Relaxed structures from a DFT study of C at the coincidence interface of Ir(111) with N-terminated wurtzite AlN(000-1)

They can include metastable forms and reference structures, such as a clean host or a free molecule. Learned potentials proposed many of the starting structures, and made any amorphous part.

A periodic cell (Al36Ir69N36), relaxed in r2SCAN with the first 30 atoms held:
141
Lattice="8.1561 4.7089 0 -8.1561 4.7089 0 0 0 23.4527" pbc="T T T"
N -0.908 1.564 20.079
N -3.626 3.134 20.088
N 1.811 3.134 20.088
N -3.626 6.273 20.079
N 1.811 6.273 20.079
N -0.908 7.843 20.088
N -6.345 4.703 20.174
N -0.908 4.703 20.174
N 4.53 4.703 20.174
Al -2.703 1.592 20.73
Al 2.735 1.592 20.73
Al 0.014 3.104 20.73
Al -2.753 4.704 20.73
Al 2.684 4.704 20.73
Al 8.121 4.704 20.73
Al 0.016 6.301 20.73
Al -2.704 7.813 20.73
Al 2.733 7.813 20.73
Ir -2.273 2.333 23.183
Ir 3.165 2.333 23.183
Ir 0.44 2.362 23.183
Ir -6.345 4.703 23.171
Ir -3.609 4.707 23.183
Ir -0.908 4.703 23.171
Ir 1.828 4.707 23.183
Ir 4.53 4.703 23.171
Ir 7.265 4.707 23.183
Ir 0.446 7.042 23.183
Ir -2.278 7.071 23.183
Ir 3.159 7.071 23.183
Ir -0.903 1.549 1.946
Ir 1.83 1.542 1.929
Ir -4.988 3.896 1.93
Ir -2.263 3.917 1.934
Ir 0.445 3.894 1.931
Ir 3.176 3.913 1.93
Ir 5.885 3.895 1.929
Ir -3.619 6.256 1.944
Ir -0.892 6.251 1.93
Ir 1.819 6.254 1.94
Ir 4.548 6.252 1.929
Ir 0.456 8.626 1.929
Ir -3.609 3.105 4.128
Ir 1.825 3.107 4.121
Ir 5.91 5.449 4.145
Ir -0.9 7.812 4.137
Ir 1.812 7.807 4.13
Ir 0.479 0.756 4.15
Ir -0.897 3.104 4.175
Ir 4.531 3.112 4.153
Ir -4.965 5.443 4.158
Ir 0.468 5.443 4.157
Ir -2.239 5.464 4.151
Ir 3.199 5.472 4.16
Ir -6.32 4.65 6.35
Ir 0.48 7.028 6.347
Ir -2.255 2.308 6.378
Ir 0.48 2.297 6.37
Ir 3.204 2.303 6.358
Ir -3.603 4.655 6.376
Ir -0.884 4.665 6.38
Ir 1.835 4.659 6.36
Ir 4.552 4.664 6.365
Ir 7.261 4.666 6.359
Ir -2.247 7.019 6.367
Ir 3.192 7.012 6.362
Ir 1.828 1.464 8.538
Ir -0.892 1.532 8.616
Ir -2.245 3.846 8.618
Ir 3.19 3.799 8.606
Ir -4.95 3.868 8.572
Ir 0.495 3.889 8.571
Ir 5.963 3.899 8.593
Ir -3.594 6.192 8.611
Ir 1.834 6.218 8.612
Ir 4.511 6.225 8.605
Ir -0.908 6.254 8.568
Ir 0.486 8.545 8.584
Ir 0.373 0.561 10.729
Ir 4.784 3.116 10.73
Ir -2.29 5.316 10.709
Ir 0.313 5.717 10.733
Ir 5.799 5.678 10.731
Ir 1.988 7.821 10.695
Ir 2.264 2.496 10.784
Ir -0.547 3.102 10.766
Ir 3.003 5.191 10.762
N -0.017 0.094 12.732
N -2.722 1.588 12.713
N 2.639 1.746 12.741
N 5.384 3.193 12.726
N -5.499 3.254 12.654
N -2.762 4.825 12.659
N -0.004 6.315 12.729
N -0.114 3.216 12.811
N 2.706 4.845 12.807
Al -3.649 3.198 13.127
Al -6.362 4.838 13.223
Al -3.702 6.357 13.243
Al -0.929 7.907 13.18
Al -0.945 1.626 13.315
Al 1.722 3.282 13.297
Al -0.971 4.793 13.286
Al 4.509 4.771 13.286
Al 1.791 6.394 13.295
N -3.65 3.191 15.081
N -6.359 4.78 15.136
N -0.931 7.902 15.113
N -0.934 1.618 15.202
N 1.764 3.227 15.192
N -0.951 4.776 15.177
N 4.509 4.758 15.179
N -3.669 6.331 15.153
N 1.787 6.357 15.186
Al -0.013 0.041 15.725
Al -2.754 1.623 15.733
Al 2.679 1.638 15.733
Al -5.451 3.216 15.722
Al 5.416 3.186 15.725
Al -2.761 4.756 15.723
Al -0.034 6.337 15.736
Al -0.044 3.205 15.757
Al 2.699 4.776 15.75
N -0.005 0.02 17.628
N -2.745 1.597 17.632
N 2.694 1.598 17.633
N -5.449 3.183 17.625
N -0.026 3.179 17.649
N 5.423 3.171 17.628
N -2.736 4.732 17.625
N 2.712 4.742 17.644
N -0.022 6.304 17.634
Al -0.922 1.592 18.192
Al -3.64 3.165 18.208
Al 1.795 3.17 18.204
Al -6.356 4.737 18.231
Al -0.928 4.738 18.232
Al 4.519 4.734 18.229
Al -3.643 6.304 18.194
Al 1.799 6.311 18.194
Al -0.92 7.873 18.205

A periodic cell (Al36CIr68N36), relaxed in r2SCAN with the first 30 atoms held:
141
Lattice="8.1561 4.7089 0 -8.1561 4.7089 0 0 0 23.4527" pbc="T T T"
N -0.908 1.564 20.079
N -3.626 3.134 20.088
N 1.811 3.134 20.088
N -3.626 6.273 20.079
N 1.811 6.273 20.079
N -0.908 7.843 20.088
N -6.345 4.703 20.174
N -0.908 4.703 20.174
N 4.53 4.703 20.174
Al -2.703 1.592 20.73
Al 2.735 1.592 20.73
Al 0.014 3.104 20.73
Al -2.753 4.704 20.73
Al 2.684 4.704 20.73
Al 8.121 4.704 20.73
Al 0.016 6.301 20.73
Al -2.704 7.813 20.73
Al 2.733 7.813 20.73
Ir -2.273 2.333 23.183
Ir 3.165 2.333 23.183
Ir 0.44 2.362 23.183
Ir -6.345 4.703 23.171
Ir -3.609 4.707 23.183
Ir -0.908 4.703 23.171
Ir 1.828 4.707 23.183
Ir 4.53 4.703 23.171
Ir 7.265 4.707 23.183
Ir 0.446 7.042 23.183
Ir -2.278 7.071 23.183
Ir 3.159 7.071 23.183
Ir 1.813 1.547 1.933
Ir -0.919 1.552 1.947
Ir -5.007 3.901 1.932
Ir -2.278 3.917 1.931
Ir 0.431 3.9 1.933
Ir 3.158 3.917 1.932
Ir 5.872 3.9 1.932
Ir -0.907 6.257 1.927
Ir 1.8 6.263 1.944
Ir 4.525 6.251 1.946
Ir 0.44 8.636 1.944
Ir -3.632 6.257 1.953
Ir -3.64 3.115 4.131
Ir 1.794 3.114 4.131
Ir -2.277 5.479 4.147
Ir -0.924 7.824 4.141
Ir 0.446 0.772 4.17
Ir -0.933 3.118 4.166
Ir 4.498 3.121 4.163
Ir 0.436 5.45 4.155
Ir -5.002 5.451 4.17
Ir 3.157 5.471 4.168
Ir 5.879 5.454 4.162
Ir 1.783 7.826 4.163
Ir -2.282 2.334 6.371
Ir 0.42 2.342 6.405
Ir 3.128 2.335 6.366
Ir -6.372 4.671 6.384
Ir -3.648 4.675 6.372
Ir -0.919 4.667 6.373
Ir 1.77 4.667 6.375
Ir 4.505 4.673 6.372
Ir 7.228 4.674 6.38
Ir -2.288 7.014 6.356
Ir 0.431 7.01 6.371
Ir 3.152 7.024 6.368
Ir -0.951 1.514 8.632
Ir 1.718 1.544 8.62
Ir -4.988 3.899 8.587
Ir -2.293 3.859 8.586
Ir 3.09 3.858 8.593
Ir 5.876 3.866 8.565
Ir -3.686 6.234 8.596
Ir -0.979 6.22 8.599
Ir 1.797 6.226 8.623
Ir 4.486 6.223 8.58
Ir 0.415 8.522 8.595
Ir 0.354 3.688 9.243
Ir 0.326 0.487 10.695
Ir 4.786 3.119 10.723
Ir -2.424 5.325 10.7
Ir 3.069 5.274 10.725
Ir 5.755 5.584 10.691
Ir -5.115 5.683 10.73
Ir 2.083 7.825 10.742
Ir 0.313 5.844 10.794
C 0.15 3.904 11.159
N 0.104 3.314 12.408
N -2.629 1.595 12.649
N 0.064 0.076 12.716
N -5.421 3.165 12.737
N 5.444 3.165 12.73
N -2.636 4.754 12.69
N 2.803 4.8 12.743
N -5.37 6.277 12.727
N 0.064 6.336 12.819
Al -3.58 3.167 13.14
Al -0.847 1.633 13.152
Al 1.958 3.19 13.17
Al -0.874 7.914 13.195
Al -6.296 4.734 13.262
Al -0.874 4.817 13.28
Al 4.602 4.759 13.259
Al -3.57 6.297 13.28
Al 1.866 6.325 13.317
N -0.845 1.647 15.073
N -3.585 3.169 15.087
N 1.846 3.173 15.08
N -0.864 4.727 15.149
N -0.877 7.896 15.124
N -6.307 4.737 15.158
N 4.581 4.748 15.154
N -3.584 6.302 15.172
N 1.855 6.309 15.201
Al 0.036 0.043 15.703
Al -2.673 1.614 15.698
Al 2.747 1.594 15.72
Al -5.391 3.175 15.729
Al 0.05 3.179 15.732
Al 5.476 3.176 15.73
Al -2.685 4.72 15.726
Al 2.767 4.737 15.727
Al 0.029 6.32 15.726
N 0.022 0.023 17.609
N -2.694 1.586 17.605
N 2.731 1.585 17.618
N -5.413 3.165 17.628
N 0.025 3.162 17.621
N 5.456 3.162 17.627
N -2.69 4.717 17.622
N 2.749 4.715 17.624
N 0.009 6.291 17.624
Al -0.887 1.586 18.198
Al -3.604 3.151 18.206
Al 1.835 3.152 18.21
Al -6.328 4.725 18.225
Al -0.888 4.724 18.233
Al 4.554 4.725 18.226
Al -3.607 6.291 18.192
Al 1.831 6.292 18.189
Al -0.889 7.867 18.202

A periodic cell (Al36Ir69N36), relaxed in r2SCAN with the first 30 atoms held:
141
Lattice="8.1561 4.7089 0 -8.1561 4.7089 0 0 0 23.4527" pbc="T T T"
N -0.908 1.564 20.079
N -3.626 3.134 20.088
N 1.811 3.134 20.088
N -3.626 6.273 20.079
N 1.811 6.273 20.079
N -0.908 7.843 20.088
N -6.345 4.703 20.174
N -0.908 4.703 20.174
N 4.53 4.703 20.174
Al -2.703 1.592 20.73
Al 2.735 1.592 20.73
Al 0.014 3.104 20.73
Al -2.753 4.704 20.73
Al 2.684 4.704 20.73
Al 8.121 4.704 20.73
Al 0.016 6.301 20.73
Al -2.704 7.813 20.73
Al 2.733 7.813 20.73
Ir -2.273 2.333 23.183
Ir 3.165 2.333 23.183
Ir 0.44 2.362 23.183
Ir -6.345 4.703 23.171
Ir -3.609 4.707 23.183
Ir -0.908 4.703 23.171
Ir 1.828 4.707 23.183
Ir 4.53 4.703 23.171
Ir 7.265 4.707 23.183
Ir 0.446 7.042 23.183
Ir -2.278 7.071 23.183
Ir 3.159 7.071 23.183
Ir -0.909 1.564 1.944
Ir 1.821 1.558 1.931
Ir -4.997 3.911 1.93
Ir -2.27 3.931 1.931
Ir 0.44 3.911 1.93
Ir 3.168 3.931 1.931
Ir 5.878 3.911 1.93
Ir -3.627 6.273 1.944
Ir -0.897 6.267 1.931
Ir 1.81 6.273 1.944
Ir 4.54 6.267 1.931
Ir 0.449 8.64 1.931
Ir -3.626 3.134 4.129
Ir 1.811 3.134 4.129
Ir -0.907 7.843 4.129
Ir 0.463 0.79 4.156
Ir -0.922 3.141 4.157
Ir 4.515 3.141 4.157
Ir -4.982 5.474 4.156
Ir -2.255 5.499 4.156
Ir 0.455 5.474 4.156
Ir 3.182 5.499 4.156
Ir 5.892 5.474 4.156
Ir 1.797 7.85 4.157
Ir 0.454 2.349 6.365
Ir -2.266 2.352 6.365
Ir 3.171 2.352 6.365
Ir -6.344 4.704 6.369
Ir -3.627 4.704 6.364
Ir -0.907 4.705 6.369
Ir 1.81 4.704 6.364
Ir 4.53 4.704 6.369
Ir 7.248 4.704 6.364
Ir -2.264 7.058 6.365
Ir 0.453 7.061 6.365
Ir 3.173 7.058 6.365
Ir -0.905 1.566 8.622
Ir 1.784 1.579 8.591
Ir -4.959 3.938 8.589
Ir -2.264 3.888 8.591
Ir 0.478 3.938 8.589
Ir 3.173 3.888 8.591
Ir 5.916 3.938 8.589
Ir -3.624 6.275 8.622
Ir -0.935 6.288 8.591
Ir 1.813 6.275 8.622
Ir 4.503 6.288 8.591
Ir 0.454 8.597 8.591
Ir 0.323 0.553 10.728
Ir -0.648 3.137 10.726
Ir 4.79 3.137 10.726
Ir -2.395 5.262 10.728
Ir 3.042 5.263 10.728
Ir -5.116 5.712 10.728
Ir 0.321 5.712 10.728
Ir 5.758 5.712 10.728
Ir 2.071 7.846 10.726
N 0.012 0.028 12.725
N -0.035 3.13 12.724
N 5.403 3.13 12.724
N -2.707 4.736 12.725
N 2.731 4.737 12.725
N -5.417 6.247 12.725
N 0.02 6.247 12.724
N 5.458 6.247 12.724
N 2.684 7.839 12.724
Al -3.626 3.135 13.172
Al 1.811 3.135 13.172
Al -0.907 7.844 13.172
Al -0.907 1.566 13.294
Al -6.344 4.704 13.269
Al -0.907 4.705 13.269
Al 4.53 4.705 13.269
Al -3.626 6.275 13.294
Al 1.812 6.275 13.294
N -3.626 3.135 15.11
N 1.811 3.135 15.11
N -0.907 7.844 15.11
N -0.907 1.565 15.184
N -6.345 4.704 15.165
N -0.907 4.704 15.165
N 4.53 4.704 15.165
N -3.626 6.274 15.184
N 1.811 6.274 15.184
Al 2.709 1.568 15.731
Al -5.432 3.141 15.731
Al 0.006 3.141 15.731
Al -2.718 4.695 15.73
Al 2.72 4.695 15.731
Al -0.01 6.277 15.731
Al 5.427 6.277 15.731
Al -2.713 7.85 15.731
Al 0.001 9.404 15.731
N -5.437 3.143 17.631
N 0.001 3.143 17.631
N 5.438 3.143 17.631
N -2.714 4.698 17.631
N 2.724 4.698 17.631
N -5.447 6.271 17.631
N -0.01 6.271 17.631
N 5.428 6.271 17.631
N 0.005 9.407 17.631
Al -0.908 1.565 18.191
Al -3.626 3.134 18.207
Al 1.811 3.134 18.207
Al -6.345 4.704 18.228
Al -0.908 4.704 18.228
Al 4.53 4.704 18.228
Al -3.626 6.274 18.191
Al 1.811 6.274 18.191
Al -0.908 7.843 18.207

A slab (Al36CIr69N36, net moment 1.9 μB), relaxed in r2SCAN with the first 30 atoms held:
142
Lattice="8.1561 4.7089 0 -8.1561 4.7089 0 0 0 34.36" pbc="T T F"
N -0.908 1.564 13.789
N -3.626 3.134 13.798
N 1.811 3.134 13.798
N -3.626 6.273 13.789
N 1.811 6.273 13.789
N -0.908 7.843 13.798
N -6.345 4.703 13.885
N -0.908 4.703 13.885
N 4.53 4.703 13.885
Al -2.703 1.592 14.441
Al 2.735 1.592 14.441
Al 0.014 3.104 14.441
Al -2.753 4.704 14.441
Al 2.684 4.704 14.441
Al 8.121 4.704 14.441
Al 0.016 6.301 14.441
Al -2.704 7.813 14.441
Al 2.733 7.813 14.441
Ir -2.273 2.333 16.893
Ir 3.165 2.333 16.893
Ir 0.44 2.362 16.893
Ir -6.345 4.703 16.882
Ir -3.609 4.707 16.893
Ir -0.908 4.703 16.882
Ir 1.828 4.707 16.893
Ir 4.53 4.703 16.882
Ir 7.265 4.707 16.893
Ir 0.446 7.042 16.893
Ir -2.278 7.071 16.893
Ir 3.159 7.071 16.893
C 0.995 1.717 6.235
N 0.323 0.555 6.286
N -2.705 1.595 6.524
N 2.406 1.704 6.453
N 0.278 2.933 6.456
N 5.376 3.123 6.482
N -5.416 3.157 6.522
N 0.026 6.215 6.483
N -2.719 4.703 6.586
N 2.797 4.838 6.661
Al -3.663 3.065 6.941
Al -0.827 4.678 6.882
Al 4.637 4.743 6.91
Al -3.685 6.328 6.888
Al 1.796 6.383 6.918
Al -1.073 7.551 6.937
Al -1.036 1.6 7.041
Al -6.246 4.607 7.033
Al 1.946 3.363 7.203
N -0.901 4.646 8.819
N -3.677 6.249 8.829
N -0.9 7.854 8.82
N -0.887 1.558 8.923
N -3.619 3.145 8.915
N -6.359 4.717 8.911
N 4.523 4.71 8.903
N 1.822 6.271 8.918
N 1.834 3.17 9.023
Al -5.429 3.137 9.42
Al 5.415 3.136 9.372
Al -2.721 4.692 9.412
Al 0.007 6.251 9.373
Al 5.428 6.278 9.419
Al -0.005 3.127 9.488
Al 2.754 4.756 9.51
Al -5.449 6.261 9.488
Al -0.002 9.399 9.455
N -2.705 4.713 11.334
N -0.015 6.26 11.316
N -2.723 7.839 11.315
N -5.443 3.146 11.351
N -0.009 3.142 11.378
N 2.735 4.716 11.399
N -5.441 6.262 11.378
N 5.435 6.267 11.35
N 0.002 9.401 11.358
Al -0.913 1.558 11.9
Al -3.625 3.136 11.887
Al 1.816 3.141 11.908
Al -6.346 4.695 11.935
Al -0.911 4.71 11.931
Al 4.544 4.702 11.925
Al -3.619 6.273 11.897
Al 1.804 6.284 11.891
Al -0.914 7.83 11.891
Ir -0.91 1.563 19.11
Ir 1.82 1.558 19.092
Ir -4.997 3.912 19.091
Ir -2.269 3.93 19.093
Ir 0.44 3.912 19.091
Ir 3.168 3.93 19.093
Ir 5.878 3.912 19.091
Ir -3.628 6.272 19.11
Ir -0.898 6.267 19.093
Ir 1.809 6.272 19.11
Ir 4.539 6.267 19.093
Ir 0.45 8.639 19.093
Ir 0.455 0.785 21.32
Ir -3.627 3.134 21.294
Ir -0.915 3.139 21.312
Ir 1.81 3.134 21.294
Ir 4.522 3.139 21.312
Ir -4.988 5.48 21.31
Ir -2.264 5.494 21.32
Ir 0.45 5.48 21.31
Ir 3.174 5.494 21.32
Ir 5.887 5.48 21.31
Ir -0.909 7.843 21.294
Ir 1.804 7.848 21.312
Ir -2.268 2.353 23.531
Ir 0.455 2.353 23.542
Ir 3.169 2.353 23.531
Ir -6.343 4.703 23.516
Ir -3.63 4.701 23.541
Ir -0.906 4.703 23.516
Ir 1.808 4.701 23.541
Ir 4.532 4.703 23.516
Ir 7.245 4.701 23.541
Ir -2.264 7.062 23.541
Ir 0.451 7.062 23.531
Ir 3.174 7.062 23.541
Ir -0.896 1.562 25.747
Ir -2.29 3.899 25.748
Ir 3.147 3.899 25.749
Ir -3.615 6.271 25.747
Ir 1.823 6.271 25.747
Ir 0.429 8.608 25.748
Ir 1.819 1.592 25.752
Ir -4.964 3.908 25.774
Ir 0.474 3.908 25.774
Ir 5.911 3.908 25.774
Ir -0.899 6.301 25.752
Ir 4.538 6.301 25.752
Ir 0.525 0.725 27.828
Ir -2.193 5.435 27.828
Ir 3.244 5.434 27.828
Ir -1 3.128 27.857
Ir 4.437 3.127 27.858
Ir -5.006 5.584 27.863
Ir 0.432 5.584 27.863
Ir 5.87 5.584 27.863
Ir 1.718 7.837 27.857

A slab (Al36CIr69N36, net moment 5.9 μB), relaxed in r2SCAN with the first 30 atoms held:
142
Lattice="8.1561 4.7089 0 -8.1561 4.7089 0 0 0 34.36" pbc="T T F"
N -0.908 1.564 13.789
N -3.626 3.134 13.798
N 1.811 3.134 13.798
N -3.626 6.273 13.789
N 1.811 6.273 13.789
N -0.908 7.843 13.798
N -6.345 4.703 13.885
N -0.908 4.703 13.885
N 4.53 4.703 13.885
Al -2.703 1.592 14.441
Al 2.735 1.592 14.441
Al 0.014 3.104 14.441
Al -2.753 4.704 14.441
Al 2.684 4.704 14.441
Al 8.121 4.704 14.441
Al 0.016 6.301 14.441
Al -2.704 7.813 14.441
Al 2.733 7.813 14.441
Ir -2.273 2.333 16.893
Ir 3.165 2.333 16.893
Ir 0.44 2.362 16.893
Ir -6.345 4.703 16.882
Ir -3.609 4.707 16.893
Ir -0.908 4.703 16.882
Ir 1.828 4.707 16.893
Ir 4.53 4.703 16.882
Ir 7.265 4.707 16.893
Ir 0.446 7.042 16.893
Ir -2.278 7.071 16.893
Ir 3.159 7.071 16.893
N -2.717 1.568 6.5
N -5.436 6.277 6.5
N 0.001 6.277 6.5
N 0.001 3.136 6.635
N -2.719 4.706 6.635
N 2.718 4.706 6.635
N -2.718 7.845 6.635
N 2.72 7.845 6.635
N 0 9.415 6.635
Al -0.979 1.567 6.965
Al -3.588 3.073 6.965
Al 1.849 3.073 6.965
Al -6.307 4.769 6.956
Al -0.869 4.769 6.956
Al 4.568 4.769 6.956
Al -3.697 6.276 6.965
Al 1.74 6.276 6.966
Al -0.869 7.782 6.965
N -0.892 1.565 8.91
N -3.633 3.148 8.908
N 1.804 3.148 8.908
N -6.352 4.691 8.896
N -0.915 4.691 8.896
N 4.522 4.691 8.896
N -3.61 6.274 8.91
N 1.827 6.274 8.91
N -0.915 7.857 8.908
Al -5.441 6.27 9.41
Al -0.004 6.271 9.41
Al 5.434 6.271 9.41
Al -0.003 3.139 9.451
Al 5.435 3.139 9.451
Al -2.715 4.704 9.451
Al 2.722 4.704 9.451
Al 2.716 7.848 9.451
Al 0.004 9.413 9.451
N -5.443 6.266 11.341
N -0.006 6.267 11.341
N 5.431 6.267 11.34
N -5.442 3.142 11.362
N -0.005 3.142 11.362
N 5.432 3.142 11.362
N -2.711 4.703 11.362
N 2.726 4.703 11.362
N 0.008 9.412 11.362
Al -0.91 1.565 11.893
Al -3.625 3.132 11.898
Al 1.812 3.132 11.898
Al -6.343 4.706 11.927
Al -0.906 4.706 11.927
Al 4.531 4.706 11.927
Al -3.628 6.274 11.893
Al 1.809 6.274 11.893
Al -0.906 7.841 11.898
Ir -0.909 1.564 19.108
Ir 1.821 1.558 19.093
Ir -4.998 3.912 19.087
Ir -2.27 3.93 19.095
Ir 0.44 3.913 19.093
Ir 3.169 3.931 19.09
Ir 5.877 3.911 19.093
Ir -3.628 6.273 19.11
Ir -0.9 6.266 19.089
Ir 1.809 6.273 19.11
Ir 4.538 6.267 19.094
Ir 0.45 8.639 19.094
Ir 0.454 0.786 21.318
Ir -3.623 3.132 21.296
Ir -0.915 3.137 21.313
Ir 1.808 3.133 21.291
Ir 4.522 3.14 21.313
Ir -4.986 5.478 21.311
Ir -2.262 5.492 21.315
Ir 0.449 5.481 21.312
Ir 3.178 5.495 21.316
Ir 5.89 5.481 21.311
Ir -0.908 7.846 21.292
Ir 1.806 7.849 21.312
Ir -2.273 2.355 23.545
Ir 0.461 2.355 23.542
Ir 3.172 2.35 23.528
Ir -6.344 4.704 23.517
Ir -3.628 4.705 23.538
Ir -0.907 4.704 23.516
Ir 1.809 4.707 23.532
Ir 4.531 4.704 23.516
Ir 7.246 4.697 23.545
Ir -2.267 7.059 23.534
Ir 0.453 7.06 23.53
Ir 3.172 7.059 23.538
Ir -0.906 1.565 25.731
Ir 3.144 3.906 25.734
Ir -3.619 6.268 25.743
Ir -0.908 6.303 25.741
Ir 1.818 6.277 25.744
Ir 1.809 1.586 25.755
Ir -4.969 3.91 25.769
Ir -2.285 3.896 25.768
Ir 0.469 3.9 25.762
Ir 5.915 3.916 25.765
Ir 4.543 6.302 25.772
Ir 0.432 8.622 25.756
Ir 4.441 3.127 27.843
Ir 3.179 5.44 27.828
Ir -2.232 5.479 27.829
Ir 0.437 5.57 27.849
Ir 0.581 0.712 27.894
Ir -0.889 3.241 27.898
Ir 5.812 5.431 27.9
Ir -4.968 5.575 27.864
Ir 1.747 7.808 27.859
C -0.881 1.557 28.834

A slab (Al36CIr69N36, net moment 5.9 μB), relaxed in r2SCAN with the first 30 atoms held:
142
Lattice="8.1561 4.7089 0 -8.1561 4.7089 0 0 0 34.36" pbc="T T F"
N -0.908 1.564 13.789
N -3.626 3.134 13.798
N 1.811 3.134 13.798
N -3.626 6.273 13.789
N 1.811 6.273 13.789
N -0.908 7.843 13.798
N -6.345 4.703 13.885
N -0.908 4.703 13.885
N 4.53 4.703 13.885
Al -2.703 1.592 14.441
Al 2.735 1.592 14.441
Al 0.014 3.104 14.441
Al -2.753 4.704 14.441
Al 2.684 4.704 14.441
Al 8.121 4.704 14.441
Al 0.016 6.301 14.441
Al -2.704 7.813 14.441
Al 2.733 7.813 14.441
Ir -2.273 2.333 16.893
Ir 3.165 2.333 16.893
Ir 0.44 2.362 16.893
Ir -6.345 4.703 16.882
Ir -3.609 4.707 16.893
Ir -0.908 4.703 16.882
Ir 1.828 4.707 16.893
Ir 4.53 4.703 16.882
Ir 7.265 4.707 16.893
Ir 0.446 7.042 16.893
Ir -2.278 7.071 16.893
Ir 3.159 7.071 16.893
N -2.717 1.568 6.499
N -5.436 6.277 6.499
N 0.001 6.277 6.5
N 0.001 3.136 6.635
N -2.719 4.706 6.635
N 2.719 4.706 6.635
N -2.718 7.845 6.635
N 2.72 7.845 6.635
N 0 9.415 6.635
Al -0.979 1.567 6.965
Al -3.588 3.074 6.965
Al 1.85 3.074 6.965
Al -6.307 4.77 6.957
Al -0.869 4.77 6.957
Al 4.568 4.769 6.956
Al -3.697 6.276 6.965
Al 1.74 6.276 6.965
Al -0.869 7.782 6.965
N -0.892 1.565 8.91
N -3.633 3.148 8.908
N 1.804 3.148 8.908
N -6.352 4.691 8.896
N -0.915 4.691 8.896
N 4.522 4.691 8.896
N -3.61 6.274 8.91
N 1.827 6.274 8.91
N -0.915 7.857 8.908
Al -5.441 6.271 9.41
Al -0.003 6.271 9.41
Al 5.434 6.271 9.41
Al -0.003 3.139 9.451
Al 5.435 3.139 9.451
Al -2.715 4.704 9.451
Al 2.722 4.704 9.451
Al 2.716 7.848 9.451
Al 0.004 9.413 9.451
N -5.443 6.267 11.341
N -0.006 6.267 11.341
N 5.431 6.266 11.34
N -5.442 3.142 11.362
N -0.005 3.142 11.362
N 5.432 3.142 11.362
N -2.711 4.703 11.362
N 2.727 4.703 11.362
N 0.008 9.412 11.362
Al -0.91 1.565 11.893
Al -3.625 3.132 11.898
Al 1.813 3.132 11.898
Al -6.344 4.706 11.926
Al -0.906 4.706 11.927
Al 4.531 4.706 11.927
Al -3.628 6.274 11.893
Al 1.809 6.274 11.893
Al -0.906 7.841 11.898
Ir -0.907 1.566 19.109
Ir 1.817 1.559 19.093
Ir -4.999 3.912 19.094
Ir -2.266 3.934 19.094
Ir 0.445 3.913 19.096
Ir 3.172 3.93 19.094
Ir 5.88 3.912 19.087
Ir -3.629 6.271 19.108
Ir -0.895 6.268 19.088
Ir 1.815 6.273 19.104
Ir 4.542 6.266 19.094
Ir 0.45 8.639 19.095
Ir 0.46 0.786 21.32
Ir -3.621 3.135 21.286
Ir -0.913 3.138 21.313
Ir 1.816 3.13 21.295
Ir 4.532 3.141 21.312
Ir -4.978 5.475 21.317
Ir -2.256 5.508 21.317
Ir 0.454 5.485 21.298
Ir 3.18 5.497 21.32
Ir 5.892 5.474 21.305
Ir 1.797 7.846 21.318
Ir -0.905 7.851 21.303
Ir -2.259 2.334 23.518
Ir 0.457 2.35 23.546
Ir 3.176 2.353 23.528
Ir -6.347 4.704 23.521
Ir -3.639 4.708 23.514
Ir -0.892 4.704 23.505
Ir 1.81 4.701 23.535
Ir 4.534 4.705 23.52
Ir 0.447 7.057 23.53
Ir 3.171 7.056 23.538
Ir 7.25 4.7 23.57
Ir -2.26 7.058 23.553
Ir -2.287 3.935 25.612
Ir 1.832 1.586 25.735
Ir -4.971 3.907 25.746
Ir 3.163 3.892 25.711
Ir 1.813 6.306 25.737
Ir 4.566 6.298 25.733
Ir -0.908 1.567 25.768
Ir 0.465 3.912 25.753
Ir 5.916 3.921 25.817
Ir -3.572 6.267 25.787
Ir -0.91 6.263 25.808
Ir 0.414 8.6 25.8
Ir 3.173 5.392 27.817
Ir 1.795 7.866 27.848
Ir 0.621 0.757 27.861
Ir 4.37 3.194 27.851
Ir -2.416 4.955 27.912
Ir 0.599 5.469 27.879
Ir -4.963 5.583 27.874
Ir 5.737 5.968 27.998
Ir -0.316 3.097 28.09
C -2.198 3.115 28.432
